Relaxed structures: C2/c GdNbO4(010) on Pnma Sr2Sn(100)

2 cells of GdNbO4(010) on 1 of Sr2Sn(100), with [101] along [010]; the film is strained by +3.7% and −3.9% in the plane and +0.7% along its normal. The learned potential PET-MAD placed the film on the substrate, for up to three pairs of terminations. DFT then relaxed up to 6 Å on each side of the interface, with the rest of the substrate held and the rest of the film rigid, and the same atoms of each slab alone.

The interface (16 Gd, 16 Nb, 64 O, 12 Sn and 24 Sr atoms), relaxed in r2SCAN+rVV10:
132
Lattice="5.3505 0 0 0 10.0776 0 0 0 60.48" pbc="T T F"
Sr 1.34 8.2 6.526
Sr 1.336 4.123 7.007
Sn 4.017 6.237 7.794
Sn 1.341 1.127 8.244
Sr 4.016 9.497 8.962
Sr 4.018 3.242 9.934
Sr 1.345 6.861 10.388
Sr 1.338 0.743 11.553
Sn 4.013 9 12.331
Sn 1.338 3.962 12.35
Sr 4.013 5.782 13.128
Sr 4.013 1.824 14.259
Sr 1.338 8.253 14.616
Sr 1.338 4.296 15.747
Sn 1.338 1.077 16.544
Sn 4.013 6.116 16.525
Sr 4.013 9.335 17.323
Sr 4.013 3.214 18.453
Sr 1.338 6.863 18.811
Sr 1.338 0.743 19.941
Sn 1.338 3.962 20.738
Sn 4.013 9 20.719
Sr 4.013 5.782 21.517
Sr 4.013 1.824 22.647
Sr 1.338 8.253 23.005
Sr 1.338 4.296 24.135
Sn 1.338 1.077 24.933
Sn 4.013 6.116 24.913
Sr 4.012 9.307 25.682
Sr 4.012 3.298 26.973
Sr 1.313 6.779 27.48
Sr 1.353 0.587 28.285
Sn 4.017 8.885 28.955
Sn 1.334 3.817 29.683
Sr 3.956 5.995 30.556
Sr 4.065 1.735 30.714
O 2.909 7.387 32.743
O 5.059 0.406 32.775
O 4.854 5.337 32.781
O 3.12 2.45 32.856
Gd 1.295 3.891 33.34
Gd 1.31 8.924 33.58
Nb 4.08 1.376 34.02
Nb 3.889 6.397 33.956
O 2.468 5.272 34.628
O 5.315 7.538 34.648
O 2.651 0.22 34.675
O 0.171 2.491 34.672
O 5.085 5.031 35.441
O 2.74 7.804 35.412
O 5.233 10.027 35.427
O 2.92 2.721 35.487
Nb 3.988 8.908 36.338
Gd 1.356 1.369 36.47
Nb 4.014 3.88 36.451
Gd 1.285 6.378 36.453
O 3.078 0.062 37.396
O 3.012 5.107 37.436
O 4.914 7.677 37.385
O 4.995 2.651 37.457
O 0.399 0.105 38.244
O 2.246 2.601 38.244
O 0.399 5.144 38.244
O 2.246 7.64 38.244
Gd 3.997 1.353 39.184
Gd 3.997 6.392 39.184
Nb 1.322 3.873 39.262
Nb 1.322 8.912 39.262
O 5.342 2.945 40.205
O 2.655 4.797 40.202
O 5.342 7.984 40.205
O 2.655 9.836 40.202
O 5.342 0.428 40.979
O 2.655 2.276 40.982
O 5.342 5.467 40.979
O 2.655 7.315 40.982
Nb 1.322 1.353 41.927
Nb 1.322 6.392 41.927
Gd 3.998 3.873 42
Gd 3.998 8.912 42
O 2.247 0.079 42.939
O 0.396 2.627 42.941
O 2.247 5.118 42.939
O 0.396 7.666 42.941
O 4.921 0.082 43.79
O 3.074 2.625 43.79
O 4.921 5.121 43.79
O 3.074 7.664 43.79
Gd 1.321 3.873 44.73
Gd 1.321 8.912 44.73
Nb 3.997 1.353 44.808
Nb 3.997 6.392 44.808
O 5.331 2.277 45.748
O 5.331 7.316 45.748
O 2.667 0.426 45.751
O 2.667 5.465 45.751
O 2.667 2.948 46.525
O 5.33 4.796 46.528
O 2.667 7.987 46.525
O 5.33 9.835 46.528
Gd 1.323 1.354 47.546
Nb 3.997 3.873 47.473
Gd 1.323 6.393 47.546
Nb 3.997 8.912 47.473
O 3.072 0.108 48.487
O 4.922 2.598 48.485
O 3.072 5.146 48.487
O 4.922 7.637 48.485
O 0.403 0.095 49.312
O 2.241 2.61 49.311
O 0.403 5.134 49.312
O 2.241 7.649 49.311
Gd 3.998 1.354 50.248
Gd 3.998 6.392 50.248
Nb 1.323 3.873 50.335
Nb 1.323 8.912 50.335
O 0.016 2.867 51.245
O 2.634 4.875 51.245
O 0.016 7.906 51.245
O 2.634 9.913 51.245
O 5.327 0.309 52.05
O 5.327 5.347 52.05
O 2.677 2.394 52.052
O 2.677 7.433 52.052
Nb 1.324 1.353 52.936
Nb 1.324 6.392 52.936
Gd 4 3.873 52.969
Gd 4 8.911 52.969
O 2.385 0.227 53.925
O 0.266 2.483 53.924
O 2.385 5.266 53.925
O 0.266 7.522 53.924

The strained slab of C2/c GdNbO4(010) alone (16 Gd, 16 Nb and 64 O atoms), relaxed in r2SCAN+rVV10:
96
Lattice="5.3505 0 0 0 10.0776 0 0 0 34.56" pbc="T T F"
O 5.03 0.239 6.674
O 2.964 2.462 6.674
O 5.03 5.278 6.674
O 2.964 7.501 6.674
Gd 1.322 3.87 7.583
Gd 1.322 8.909 7.583
Nb 3.997 1.351 7.696
Nb 3.997 6.39 7.696
O 2.643 0.299 8.568
O 0.002 2.402 8.567
O 2.643 5.338 8.568
O 0.001 7.441 8.567
O 2.712 2.857 9.352
O 5.284 4.883 9.352
O 2.712 7.896 9.352
O 5.284 9.922 9.352
Nb 3.997 3.871 10.277
Nb 3.997 8.91 10.277
Gd 1.322 1.352 10.37
Gd 1.322 6.39 10.37
O 3.074 0.076 11.313
O 4.92 2.627 11.314
O 3.074 5.115 11.313
O 4.92 7.666 11.314
O 0.398 0.104 12.159
O 2.245 2.6 12.159
O 0.398 5.143 12.159
O 2.245 7.638 12.159
Gd 3.996 1.352 13.099
Gd 3.996 6.39 13.099
Nb 1.321 3.871 13.177
Nb 1.321 8.91 13.177
O 5.341 2.943 14.121
O 2.655 4.795 14.118
O 5.341 7.982 14.121
O 2.655 9.834 14.118
O 5.341 0.426 14.895
O 2.654 2.275 14.898
O 5.341 5.465 14.895
O 2.654 7.313 14.898
Nb 1.321 1.352 15.842
Nb 1.321 6.39 15.842
Gd 3.997 3.871 15.915
Gd 3.997 8.91 15.915
O 2.247 0.077 16.855
O 0.396 2.625 16.856
O 2.247 5.116 16.855
O 0.396 7.664 16.856
O 4.921 0.08 17.705
O 3.073 2.623 17.705
O 4.921 5.119 17.705
O 3.073 7.662 17.705
Gd 1.321 3.871 18.645
Gd 1.321 8.91 18.645
Nb 3.996 1.352 18.723
Nb 3.996 6.39 18.723
O 2.666 0.424 19.667
O 5.33 2.276 19.664
O 2.666 5.463 19.667
O 5.33 7.315 19.664
O 2.666 2.946 20.441
O 5.329 4.794 20.443
O 2.666 7.985 20.441
O 5.329 9.833 20.443
Nb 3.996 3.871 21.388
Nb 3.996 8.91 21.388
Gd 1.322 1.352 21.461
Gd 1.322 6.391 21.461
O 3.071 0.106 22.402
O 4.922 2.597 22.401
O 3.071 5.145 22.402
O 4.922 7.635 22.401
O 0.402 0.093 23.227
O 2.24 2.608 23.227
O 0.402 5.132 23.227
O 2.24 7.647 23.227
Gd 3.997 1.352 24.164
Gd 3.997 6.391 24.164
Nb 1.322 3.871 24.25
Nb 1.322 8.91 24.25
O 0.015 2.865 25.16
O 2.633 4.873 25.16
O 0.015 7.904 25.16
O 2.633 9.912 25.16
O 5.327 0.307 25.965
O 2.676 2.392 25.967
O 5.327 5.346 25.965
O 2.676 7.431 25.967
Nb 1.323 1.351 26.851
Gd 3.999 3.871 26.884
Nb 1.323 6.39 26.851
Gd 3.999 8.909 26.884
O 2.385 0.226 27.84
O 0.265 2.481 27.839
O 2.385 5.264 27.84
O 0.265 7.52 27.839
